Relaxed crystal structures

Li3Y2IrI4 (R-3m), relaxed in r2SCAN+rVV10:
{"group": "R-3m", "cell": {"a": 4.138, "c": 54.369}, "sites": [["Ir", "3a", 0, 0, 0], ["Li", "6c", 0, 0, 0.1029], ["I", "6c", 0, 0, 0.1986], ["Y", "6c", 0, 0, 0.3079], ["I", "6c", 0, 0, 0.4043], ["Li", "3b", 0, 0, 0.5]]}

LiY3Ir2I2 (R-3m), relaxed in r2SCAN+rVV10:
{"group": "R-3m", "cell": {"a": 4.15, "c": 41.643}, "sites": [["Y", "3a", 0, 0, 0], ["I", "6c", 0, 0, 0.1253], ["Y", "6c", 0, 0, 0.2659], ["Ir", "6c", 0, 0, 0.3681], ["Li", "3b", 0, 0, 0.5]]}

Li3Y4Ir2I6 (Pm), relaxed in r2SCAN+rVV10:
{"group": "Pm", "cell": {"a": 7.113, "b": 4.118, "c": 14.691, "beta": 99.62}, "sites": [["Ir", "1a", 0, 0, 0], ["Ir", "1b", 0.4995, 0.5, 0.0005], ["Y", "1a", 0.3677, 0, 0.0992], ["Y", "1b", 0.8669, 0.5, 0.0981], ["I", "1a", 0.7567, 0, 0.2573], ["I", "1b", 0.2551, 0.5, 0.2585], ["Li", "1a", 0.1434, 0, 0.402], ["Li", "1b", 0.6336, 0.5, 0.407], ["I", "1a", 0.5049, 0, 0.5018], ["I", "1b", 0.006, 0.5, 0.5023], ["Li", "1a", 0.8708, 0, 0.6127], ["I", "1a", 0.2444, 0, 0.7469], ["I", "1b", 0.7453, 0.5, 0.7442], ["Y", "1a", 0.6302, 0, 0.8998], ["Y", "1b", 0.1324, 0.5, 0.8983]]}

Li3Y4Ir2I6 (Pm), relaxed in r2SCAN+rVV10:
{"group": "Pm", "cell": {"a": 7.153, "b": 4.14, "c": 15.015, "beta": 98.75}, "sites": [["Ir", "1a", 0, 0, 0], ["Ir", "1b", 0.5002, 0.5, 0.0007], ["Y", "1a", 0.6981, 0, 0.097], ["Y", "1b", 0.1967, 0.5, 0.0964], ["I", "1a", 0.412, 0, 0.2476], ["I", "1b", 0.9115, 0.5, 0.2463], ["Li", "1a", 0.4671, 0, 0.4316], ["Li", "1b", 0.9755, 0.5, 0.4299], ["I", "1a", 0.162, 0, 0.5132], ["I", "1b", 0.667, 0.5, 0.5148], ["Li", "1a", 0.8776, 0, 0.6323], ["I", "1a", 0.5886, 0, 0.7533], ["I", "1b", 0.0866, 0.5, 0.7506], ["Y", "1a", 0.3046, 0, 0.9047], ["Y", "1b", 0.8009, 0.5, 0.9027]]}

Na3Y4Ir2I6 (Pm), relaxed in r2SCAN+rVV10:
{"group": "Pm", "cell": {"a": 7.226, "b": 4.179, "c": 15.411, "beta": 99.22}, "sites": [["Ir", "1a", 0, 0, 0], ["Ir", "1b", 0.4995, 0.5, 0.0007], ["Y", "1a", 0.3641, 0, 0.0917], ["Y", "1b", 0.8644, 0.5, 0.0912], ["I", "1a", 0.7483, 0, 0.2431], ["I", "1b", 0.2489, 0.5, 0.2425], ["Na", "1a", 0.1345, 0, 0.3862], ["Na", "1b", 0.6292, 0.5, 0.3942], ["I", "1a", 0.497, 0, 0.5076], ["I", "1b", 0.0129, 0.5, 0.5045], ["Na", "1a", 0.8747, 0, 0.622], ["I", "1a", 0.255, 0, 0.7623], ["I", "1b", 0.7501, 0.5, 0.7613], ["Y", "1a", 0.6329, 0, 0.9064], ["Y", "1b", 0.1355, 0.5, 0.9044]]}

LiY2Ir2I2 (R-3m), relaxed in r2SCAN+rVV10:
{"group": "R-3m", "cell": {"a": 4.287, "c": 35.138}, "sites": [["Y", "6c", 0, 0, 0.0486], ["I", "6c", 0, 0, 0.2151], ["Ir", "6c", 0, 0, 0.3343], ["Li", "3b", 0, 0, 0.5]]}

LaY2IrI3 (P21/m), relaxed in r2SCAN+rVV10:
{"group": "P2_1/m", "cell": {"a": 8.946, "b": 4.238, "c": 12.243, "beta": 95.07}, "sites": [["Y", "2e", 0.1023, 0.25, 0.328], ["Y", "2e", 0.1265, 0.25, 0.8693], ["La", "2e", 0.7264, 0.25, 0.895], ["Ir", "2e", 0.0614, 0.25, 0.1007], ["I", "2e", 0.141, 0.25, 0.6073], ["I", "2e", 0.5888, 0.25, 0.146], ["I", "2e", 0.6446, 0.25, 0.6215]]}

Y3IrI2Br (P21/m), relaxed in r2SCAN+rVV10:
{"group": "P2_1/m", "cell": {"a": 8.445, "b": 4.166, "c": 12.12, "beta": 93.28}, "sites": [["Y", "2e", 0.1038, 0.25, 0.3199], ["Y", "2e", 0.1483, 0.25, 0.8679], ["Y", "2e", 0.7328, 0.25, 0.9003], ["Ir", "2e", 0.054, 0.25, 0.0943], ["I", "2e", 0.1524, 0.25, 0.6031], ["Br", "2e", 0.5717, 0.25, 0.1224], ["I", "2e", 0.6265, 0.25, 0.6388]]}

LuY2IrI3 (P21/m), relaxed in r2SCAN+rVV10:
{"group": "P2_1/m", "cell": {"a": 8.612, "b": 4.235, "c": 12.09, "beta": 94.72}, "sites": [["Y", "2e", 0.0993, 0.25, 0.3196], ["Y", "2e", 0.1517, 0.25, 0.87], ["Lu", "2e", 0.7589, 0.25, 0.8988], ["Ir", "2e", 0.0443, 0.25, 0.0924], ["I", "2e", 0.1492, 0.25, 0.6048], ["I", "2e", 0.5632, 0.25, 0.1337], ["I", "2e", 0.6401, 0.25, 0.6349]]}
